Relaxed structures: amorphous Ge35Te42.9Se22.1

A learned potential made each cell by melting and quenching, and set its density. DFT then relaxed only the atoms.

A cell of the glass (Ge28Se18Te34), relaxed in r2SCAN-D3:
80
Lattice="13.7794 0 0 0 13.7794 0 0 0 13.7794" pbc="T T T"
Te 0.732 11.318 0.398
Se 9.037 3.483 0.494
Ge 11.594 3.783 0.586
Ge 3.118 10.371 0.577
Se 4.762 12.131 0.73
Te 6.854 6.357 1.007
Se 10.838 6.89 1.354
Ge 5.875 8.629 1.393
Ge 3.212 0.033 1.548
Ge 10.149 0.185 1.475
Se 11.188 11.725 1.451
Te 6.51 2.025 1.795
Ge 13.09 7.339 1.921
Te 12.468 1.583 2.053
Se 3.603 8.715 2.187
Se 0.626 5.551 2.773
Te 7.125 10.562 2.751
Te 1.327 12.527 2.786
Te 4.327 1.465 3.387
Ge 11.164 10.611 3.546
Te 8.639 0.258 3.579
Te 9.078 8.893 3.702
Te 13.359 9.166 3.75
Te 4.382 5.678 4.057
Ge 12.357 2.611 4.438
Te 6.885 4.728 4.645
Ge 13.096 4.952 4.639
Se 11.185 6.306 4.995
Te 9.982 2.622 5.475
Te 10.897 12.259 5.558
Ge 7.815 6.98 5.966
Te 13.744 1.205 6.132
Ge 5.489 2.937 6.248
Se 0.876 11.138 6.177
Te 3.843 13.224 6.168
Ge 4.085 6.402 6.553
Se 5.76 8.137 6.66
Ge 10.643 4.864 6.835
Ge 0.482 5.07 6.805
Te 2.026 2.977 6.877
Te 6.184 12 6.864
Te 1.708 7.369 6.964
Se 7.528 1.977 7.196
Ge 12.512 10.972 7.203
Se 12.081 8.737 7.738
Se 8.775 5.865 7.936
Ge 2.224 12.059 7.862
Te 4.738 4.596 8.289
Se 12.483 4.899 8.407
Ge 6.795 0.181 8.509
Te 8.977 10.611 8.846
Te 10.813 0.499 8.876
Ge 5.967 9.898 9.051
Se 3.167 10.244 9.06
Ge 12.534 12.331 9.268
Te 0.976 13.68 9.481
Ge 8.72 13.089 9.835
Te 4.697 0.829 9.888
Ge 12.993 8.699 10.085
Se 7.929 3.312 10.605
Te 6.645 7.511 10.857
Ge 8.872 8.907 10.906
Te 2.224 4.676 10.997
Te 10.838 7.201 11.078
Se 12.217 10.909 11.101
Se 6.027 11.375 11.212
Ge 3.482 11.604 11.185
Ge 6.293 1.889 11.673
Te 11.97 2.224 12.073
Ge 9.411 2.399 12.238
Se 3.419 9.261 12.26
Te 13.639 5.177 12.403
Te 8.19 0.018 12.466
Ge 6.009 9.35 12.686
Te 4.254 5.353 12.847
Te 8.799 10.102 13.183
Te 2.623 1.557 13.275
Te 0.512 7.76 13.415
Ge 11.236 8.678 13.422
Ge 4.887 2.877 13.546

A cell of the glass (Ge28Se18Te35), relaxed in r2SCAN-D3:
81
Lattice="13.8454 0 0 0 13.8454 0 0 0 13.8454" pbc="T T T"
Te 5.338 0.133 0.036
Ge 10.374 3.6 0.06
Ge 7.125 5.021 0.088
Te 1.583 8.875 0.13
Ge 13.81 2.423 0.417
Te 0.544 4.94 0.859
Se 11.587 1.79 1.049
Te 9.982 11.713 1.205
Ge 1.488 12.961 1.169
Ge 10.146 7.326 1.546
Se 5.347 9.915 1.545
Se 1.497 1.378 1.931
Se 10.573 5.031 1.945
Te 4.624 6.656 1.88
Ge 5.887 12.225 1.872
Te 12.428 8.387 2.194
Ge 6.909 5.642 2.611
Se 8.329 8.132 2.835
Ge 8.108 12.165 2.893
Se 1.721 11.478 2.991
Te 8.545 0.782 3.668
Te 5.179 3.227 3.705
Te 11.69 12.279 3.846
Se 2.551 8.316 4.031
Se 4.864 12.852 4
Ge 11.669 9.7 4.273
Ge 6.128 0.936 4.505
Se 12.877 2.457 4.578
Ge 1.911 13.199 4.764
Ge 9.368 8.886 4.881
Ge 13.044 4.856 5.097
Te 7.609 10.801 5.102
Se 1.886 4.525 5.18
Te 9.095 4.576 5.304
Ge 3.031 6.583 5.588
Ge 6.556 4.309 5.658
Ge 1.574 9.301 5.999
Te 5.596 6.674 6.064
Se 12.998 8.97 6.142
Te 13.302 12.605 6.18
Ge 13.365 1.362 6.593
Te 9.508 7.004 6.708
Te 2.664 11.534 6.844
Te 5.344 0.784 7.074
Se 1.625 1.679 7.616
Se 2.19 7.632 7.586
Te 9.335 13.593 7.599
Ge 6.265 3.168 7.847
Ge 1.511 4.14 7.769
Te 12.415 4.64 7.823
Te 5.804 10.369 8.081
Ge 6.926 12.723 8.234
Te 10.332 9.653 8.418
Te 11.753 2.023 8.489
Te 4.309 4.315 9.114
Te 8.234 3.373 9.513
Ge 12.408 7.957 9.526
Te 0.449 9.926 9.738
Te 7.894 9.362 9.758
Ge 8.672 0.836 9.889
Te 12.122 12.801 10.081
Se 6.719 13.429 10.477
Te 1.157 6.031 10.725
Se 2.458 12.746 11.115
Te 4.514 2.67 11.306
Ge 1.878 8.481 11.409
Te 4.474 8.799 11.425
Te 11.297 4.357 11.608
Ge 0.245 13.525 11.698
Te 10.439 0.446 11.757
Se 0.506 2.026 11.975
Se 7.84 6.597 12.134
Te 12.016 8.332 12.288
Ge 13.168 5.864 12.55
Te 8.807 10.476 12.707
Ge 9.47 7.964 13.116
Ge 3.271 12.505 13.332
Te 4.555 4.583 13.407
Se 8.2 2.82 13.5
Ge 3.849 10.107 13.58
Te 13.184 12.332 13.772

A cell of the glass (Ge28Se17Te34), relaxed in r2SCAN-D3:
79
Lattice="13.7218 0 0 0 13.7218 0 0 0 13.7218" pbc="T T T"
Te 0.175 8.971 0.082
Se 5.388 9.22 0.053
Te 10.595 12.925 0.233
Ge 13.1 4.638 0.351
Te 2.924 6.477 0.543
Te 0.749 0.748 0.685
Se 9.368 6.973 0.89
Ge 10.805 10.429 1.181
Te 8.273 2.655 1.256
Se 4.042 2.621 1.594
Te 3.076 12.07 1.686
Ge 1.205 10.379 2.01
Te 8.244 10.312 2.064
Ge 8.629 5.101 2.161
Ge 3.466 4.722 2.648
Ge 6.116 2.285 2.737
Te 0.549 4.281 2.746
Ge 0.047 0.028 3.112
Te 6.32 5.991 3.081
Se 12.232 7.914 3.212
Te 2.572 8.32 3.246
Se 11.619 0.967 3.497
Te 12.973 11.306 3.458
Te 8.47 12.561 3.61
Te 5.941 13.612 3.732
Ge 0.467 6.705 3.778
Te 10.43 4.442 3.894
Te 2.138 0.623 4.578
Te 6.213 3.89 4.811
Ge 10.789 6.817 4.83
Te 8.683 8.064 5.452
Ge 11.648 1.25 5.848
Ge 2.314 8.774 5.902
Ge 10.236 10.189 6.067
Se 13.137 3.052 6.227
Te 9.171 1.683 6.395
Te 0.922 6.419 6.401
Se 1.025 10.604 6.637
Ge 2.234 12.682 6.626
Se 4.616 12.434 6.797
Te 4.632 8.669 6.893
Ge 12.015 6.82 6.957
Se 12.043 13.084 7.254
Se 3.266 2.363 7.444
Te 8.298 11.251 7.543
Ge 9.704 13.337 7.938
Ge 0.672 1.968 8.1
Te 11.123 4.729 8.182
Te 11.743 9.024 8.195
Ge 4.365 0.401 8.598
Ge 3.516 10.424 8.742
Se 7.052 3.318 9.119
Se 4.11 5.749 9.227
Se 0.825 4.079 9.405
Te 7.654 7.318 9.446
Ge 3.145 3.628 9.515
Te 2.044 13.008 9.452
Ge 9.833 6.049 10.005
Se 5.659 10.472 10.007
Te 1.928 8.579 10.069
Ge 6.245 5.236 10.191
Te 9.566 0.618 10.335
Ge 6.067 1.389 10.399
Se 12.667 11.402 10.914
Te 11.694 7.582 11.163
Se 8.911 10.348 11.194
Se 3.923 2.326 11.298
Ge 0.874 10.271 11.638
Te 9.761 4.176 11.825
Ge 8.837 12.521 12.083
Ge 4.588 7.437 12.226
Ge 5.134 10.955 12.229
Ge 11.041 10.053 12.288
Te 2.691 12.156 12.297
Te 1.343 5.16 12.45
Te 6.151 5.29 12.769
Ge 11.053 5.96 13.244
Te 6.466 13.008 13.157
Te 12.281 2.221 13.568

A cell of the glass (Ge28Se18Te34), relaxed in r2SCAN-D3:
80
Lattice="13.7794 0 0 0 13.7794 0 0 0 13.7794" pbc="T T T"
Te 1.704 1.745 0.003
Se 6.351 11.772 0.151
Se 3.467 9.574 0.324
Ge 1.74 12.869 0.415
Se 5.309 1.574 0.848
Te 11.093 13.493 1.029
Ge 7.229 4.903 1.209
Te 12.794 9.621 1.714
Ge 4.57 11.158 1.727
Ge 10.232 10.145 1.973
Te 13.598 5.009 2.119
Ge 1.477 2.998 2.235
Ge 7.067 8.42 2.175
Te 13.543 12.702 2.397
Se 3.264 12.956 2.377
Se 8.605 3.519 2.509
Se 5.985 6.373 2.625
Se 9.604 12.289 2.757
Se 9.293 8.262 3.078
Te 1.365 7.002 3.196
Te 3.765 3.483 3.429
Te 6.613 0.328 3.683
Te 5.755 10.049 3.724
Te 0.009 1.475 3.877
Ge 6.951 2.963 4.279
Ge 2.57 5.358 4.827
Te 2.044 10.305 4.867
Te 11.942 9.69 5.53
Te 2.09 0.764 5.605
Se 4.194 6.881 5.769
Te 12.072 12.443 5.908
Se 7.995 7.344 6.001
Ge 0.922 12.254 6.111
Te 8.789 2.072 6.236
Ge 7.166 13.713 6.154
Te 11.585 6.045 6.317
Se 8.376 11.678 6.388
Te 0.894 4.438 6.545
Ge 0.231 7.171 6.636
Ge 10.162 8.096 6.852
Ge 2.541 9.28 7.373
Te 4.938 0.054 7.642
Se 4.339 3.496 7.745
Te 5.293 9.596 7.654
Ge 4.7 5.844 7.868
Te 12.785 2.124 8.049
Te 7.357 6.114 8.191
Ge 7.699 3.306 8.436
Te 1.45 11.617 8.543
Ge 9.42 11.578 8.591
Ge 12.73 10.148 8.935
Te 11.139 13.736 8.951
Se 0.138 7.925 9.122
Ge 5.374 11.683 9.102
Te 9.921 8.656 9.408
Se 3.693 6.915 9.743
Ge 11.881 6.64 9.818
Te 9.804 3.936 9.991
Ge 3.905 3.098 10.063
Se 2.465 1.214 10.258
Ge 0.299 2.35 10.296
Te 7.562 12.263 10.332
Se 0.558 4.719 10.484
Ge 10.315 1.571 10.945
Se 3.762 11.561 10.907
Ge 2.846 5.062 10.989
Te 6.27 3.245 11.195
Te 13.15 11.069 11.508
Se 6.275 8.537 11.661
Te 12.49 1.852 12.373
Ge 6.168 0.494 12.508
Te 12.488 6.81 12.502
Ge 5.024 10.362 12.49
Ge 12.161 9.258 12.936
Te 8.819 1.142 13.089
Te 9.596 10.202 13.14
Te 8.847 6.061 13.318
Te 3.404 5.377 13.505
Ge 7.727 8.356 13.522
Ge 5.462 3.73 13.673

A cell of the glass (Ge28Se18Te35), relaxed in r2SCAN-D3:
81
Lattice="13.8454 0 0 0 13.8454 0 0 0 13.8454" pbc="T T T"
Te 12.32 4.902 0.509
Ge 10.323 6.663 0.456
Ge 0.502 8.821 0.479
Te 1.2 2.522 0.627
Te 7.8 13.556 1.076
Se 4.867 6.785 1.165
Ge 10.675 10.676 1.536
Se 3.648 13.389 1.518
Se 11.78 0.551 1.766
Ge 6.903 2.019 1.809
Te 13.527 10.87 1.817
Ge 8.405 4.056 2.018
Te 8.076 9.446 1.992
Te 1.233 6.813 2.185
Ge 5.48 8.764 2.419
Se 3.495 10.206 2.372
Ge 9.967 12.95 2.427
Te 10.832 4.105 2.892
Ge 9.526 7.346 2.949
Te 2.329 3.126 3.051
Ge 3.348 0.749 3.527
Se 7.491 5.837 3.463
Ge 2.503 8.541 3.748
Ge 12.926 8.669 3.877
Te 5.773 1.808 4.203
Se 5.866 11.712 4.249
Ge 13.821 13.295 4.572
Se 9.566 13.409 4.762
Te 4.877 7.823 4.933
Se 11.274 10.268 4.917
Ge 7.212 13.505 5.035
Se 2.46 13.222 5.21
Se 13.068 1.677 5.42
Se 1.012 9.264 5.367
Ge 10.015 8.217 5.514
Se 11.994 6.627 5.554
Te 9.351 3.015 5.691
Ge 8.135 5.36 5.983
Te 1.759 5.406 6.053
Ge 5.448 10.254 6.119
Te 2.888 3.003 6.778
Te 13.021 11.848 6.784
Se 6.073 4.416 6.921
Ge 0.562 1.923 7.297
Ge 7.493 2.553 7.428
Te 6.807 0.012 7.538
Te 7.581 10.069 7.624
Te 3.563 10.816 7.783
Ge 12.334 6.778 7.928
Ge 9.3 7.032 7.974
Te 0.852 13.38 8.481
Te 0.994 6.287 8.56
Se 10.743 5.212 8.727
Te 11.529 9.105 8.872
Te 10.56 13.52 9.046
Te 3.954 8.382 9.071
Te 13.429 3.071 9.435
Se 7.631 6.646 9.638
Ge 6.481 8.718 9.63
Se 7.98 3.077 9.708
Ge 12.813 0.613 10.031
Te 5.022 1.519 10.333
Te 0 9.597 10.462
Ge 8.985 1.089 10.582
Te 4.624 5.81 11.218
Te 6.886 13.472 11.189
Te 3.074 0.037 11.517
Te 0.007 5.749 11.839
Te 6.858 9.377 12.211
Se 13.524 0.092 12.263
Se 10.561 8.101 12.397
Ge 12.946 8.116 12.397
Te 10.268 2.268 12.484
Te 2.476 9.102 12.668
Te 10.31 11.598 12.873
Ge 6.15 6.973 12.988
Ge 2.562 6.376 13.107
Ge 11.388 0.066 13.327
Te 8.227 5.151 13.352
Te 5.442 2.921 13.709
Ge 3.389 1.296 13.796

A cell of the glass (Ge28Se17Te34), relaxed in r2SCAN-D3:
79
Lattice="13.7218 0 0 0 13.7218 0 0 0 13.7218" pbc="T T T"
Te 5.492 0.351 0.002
Te 7.921 10.692 0.117
Se 11.609 4.062 0.167
Ge 0.222 3.812 0.338
Te 11.446 8.216 0.3
Te 4.903 8.152 0.438
Te 8.501 1.744 0.682
Te 1.372 9.65 0.8
Te 5.027 4.059 0.902
Ge 11.241 1.944 1.435
Ge 2.619 11.835 1.491
Se 0.557 1.891 1.738
Te 8.467 5.875 1.664
Te 1.482 5.59 1.803
Ge 12.592 10.214 1.825
Ge 5.858 6.387 2.21
Te 5.133 11.851 2.314
Ge 8.988 9.33 2.399
Ge 8.068 3.391 2.806
Ge 1.529 3.432 3.283
Te 1.052 12.598 3.458
Te 9.269 11.876 3.56
Te 10.728 3.548 3.658
Se 6.815 8.801 3.685
Te 3.896 2.462 3.948
Te 3.989 5.952 4.409
Se 10.509 7.661 4.381
Te 3.006 8.551 4.382
Ge 2.795 0.226 4.897
Te 4.543 11.955 5.021
Se 12.095 0.261 5.152
Ge 8.231 7.654 5.158
Te 7.638 5.116 5.417
Te 7.701 1.231 5.486
Te 0.128 3.757 5.458
Ge 10.264 1.787 5.555
Ge 10.882 11.996 5.61
Ge 7.46 12.237 6.04
Se 12.402 10.299 6.305
Ge 2.223 5.103 6.395
Ge 10.816 8.495 6.604
Ge 3.098 8.69 6.969
Se 8.515 9.038 7.095
Se 1.129 7.178 7.314
Te 2.169 0.791 7.408
Te 4.839 1.416 7.5
Se 5.172 7.707 7.598
Se 9.637 12.711 7.597
Se 10.812 2.666 7.695
Te 2.508 10.991 7.881
Te 7.191 5.005 8.145
Te 11.372 6.48 8.12
Se 3.124 4.468 8.594
Te 6.072 12.936 8.706
Ge 8.757 2.975 8.83
Ge 0.026 10.036 8.966
Ge 1.74 6.169 9.474
Ge 9.118 6.602 9.634
Te 13.169 12.609 9.617
Ge 10.616 12.148 9.765
Ge 7.553 1.038 9.945
Ge 4.987 7.736 10
Se 9.958 9.969 10.448
Te 13.36 5.066 10.51
Se 2.734 7.959 10.693
Se 6.085 9.616 10.826
Te 9.721 4.199 10.9
Se 5.757 5.776 11.107
Se 13.535 9.207 11.271
Te 9.556 0.199 11.394
Te 5.707 2.1 11.502
Te 1.261 3.195 11.757
Ge 0.404 11.318 12.226
Ge 7.167 8.256 12.604
Ge 10.296 10.205 12.841
Ge 3.856 5.893 12.894
Te 2.898 13.089 12.935
Ge 7.416 4.028 13.196
Te 11.804 12.187 13.625
